Relaxed structures: Pbca HfO2(010) on P21/c La2Si2O7(011)

3 cells of HfO2(010) on 1 of La2Si2O7(011), with [001] along [100]; the film is strained by +4.6% and +3.9% in the plane and −3.6% along its normal. The learned potential PET-MAD placed the film on the substrate, for up to three pairs of terminations. DFT then relaxed up to 6 Å on each side of the interface, with the rest of the substrate held and the rest of the film rigid, and the same atoms of each slab alone.

The strained slab of Pbca HfO2(010) alone (48 Hf and 96 O atoms), relaxed in r2SCAN+rVV10:
144
Lattice="5.4243 0 0 -0.0936 15.7818 0 0 0 32" pbc="T T F"
O 1.598 2.512 6.719
O 0.826 5.139 6.727
O 1.566 7.773 6.719
O 0.793 10.399 6.728
O 1.535 13.033 6.72
O 0.763 15.66 6.727
Hf 0.274 1.494 7.736
Hf 2.163 4.129 7.73
Hf 0.243 6.755 7.736
Hf 2.132 9.39 7.73
Hf 0.211 12.015 7.736
Hf 2.101 14.65 7.73
O 3.818 0.188 8.463
O 4.069 2.818 8.47
O 3.787 5.449 8.462
O 4.037 8.079 8.47
O 3.755 10.709 8.463
O 4.006 13.339 8.47
O 1.265 0.281 9.137
O 1.194 2.91 9.135
O 1.234 5.541 9.137
O 1.163 8.17 9.135
O 1.202 10.802 9.137
O 1.131 13.431 9.135
Hf 2.857 1.569 9.875
Hf 5.014 4.197 9.876
Hf 2.825 6.829 9.875
Hf 4.982 9.458 9.876
Hf 2.794 12.089 9.875
Hf 4.951 14.718 9.876
O 4.606 0.919 10.794
O 3.268 3.549 10.797
O 4.575 6.179 10.793
O 3.236 8.809 10.797
O 4.543 11.44 10.793
O 3.205 14.07 10.797
O 1.924 0.96 11.608
O 0.525 3.588 11.605
O 1.893 6.22 11.608
O 0.494 8.848 11.605
O 1.861 11.481 11.608
O 0.463 14.109 11.605
Hf 0.092 1.576 12.512
Hf 2.353 4.212 12.511
Hf 0.061 6.837 12.512
Hf 2.322 9.472 12.511
Hf 0.029 12.097 12.512
Hf 2.291 14.733 12.511
O 4.033 0.223 13.357
O 3.849 2.851 13.357
O 4.002 5.484 13.357
O 3.818 8.112 13.357
O 3.971 10.744 13.357
O 3.787 13.372 13.357
O 1.154 0.234 13.842
O 1.306 2.868 13.842
O 1.123 5.494 13.842
O 1.275 8.128 13.842
O 1.092 10.755 13.842
O 1.244 13.389 13.842
Hf 2.803 1.509 14.687
Hf 5.065 4.14 14.688
Hf 2.772 6.77 14.687
Hf 5.034 9.401 14.688
Hf 2.741 12.03 14.687
Hf 5.002 14.661 14.688
O 4.615 2.148 15.604
O 3.243 4.777 15.599
O 4.584 7.409 15.604
O 3.212 10.037 15.599
O 4.553 12.67 15.604
O 3.18 15.298 15.599
O 1.903 2.149 16.399
O 0.531 4.777 16.404
O 1.872 7.409 16.399
O 0.5 10.037 16.404
O 1.84 12.67 16.399
O 0.468 15.298 16.404
Hf 0.093 1.507 17.316
Hf 2.353 4.142 17.316
Hf 0.062 6.768 17.316
Hf 2.321 9.402 17.316
Hf 0.031 12.028 17.316
Hf 2.29 14.663 17.316
O 3.867 0.232 18.161
O 4.021 2.865 18.161
O 3.836 5.493 18.161
O 3.99 8.125 18.161
O 3.804 10.753 18.161
O 3.958 13.386 18.161
O 1.322 0.225 18.647
O 1.138 2.853 18.645
O 1.29 5.485 18.647
O 1.107 8.113 18.645
O 1.259 10.746 18.647
O 1.076 13.374 18.645
Hf 2.806 1.578 19.491
Hf 5.066 4.209 19.491
Hf 2.775 6.839 19.491
Hf 5.035 9.469 19.491
Hf 2.743 12.1 19.491
Hf 5.004 14.73 19.491
O 4.636 0.953 20.398
O 3.239 3.58 20.4
O 4.604 6.213 20.398
O 3.208 8.841 20.4
O 4.573 11.474 20.398
O 3.177 14.101 20.4
O 1.895 0.915 21.215
O 0.559 3.544 21.211
O 1.864 6.176 21.215
O 0.528 8.805 21.211
O 1.833 11.437 21.215
O 0.496 14.065 21.211
Hf 0.149 1.565 22.129
Hf 2.301 4.194 22.131
Hf 0.118 6.825 22.129
Hf 2.27 9.455 22.131
Hf 0.087 12.086 22.129
Hf 2.238 14.715 22.131
O 3.975 0.275 22.872
O 3.912 2.904 22.875
O 3.943 5.536 22.872
O 3.881 8.165 22.875
O 3.912 10.797 22.872
O 3.85 13.425 22.875
O 1.356 2.816 23.548
O 1.325 8.077 23.548
O 1.294 13.338 23.548
O 1.111 0.188 23.555
O 1.08 5.448 23.555
O 1.048 10.709 23.555
Hf 2.987 1.484 24.268
Hf 4.878 4.119 24.273
Hf 2.956 6.745 24.268
Hf 4.847 9.38 24.273
Hf 2.925 12.006 24.268
Hf 4.816 14.641 24.273
O 4.283 2.527 25.308
O 3.567 5.153 25.3
O 4.252 7.788 25.308
O 3.535 10.414 25.3
O 4.221 13.048 25.308
O 3.504 15.674 25.3
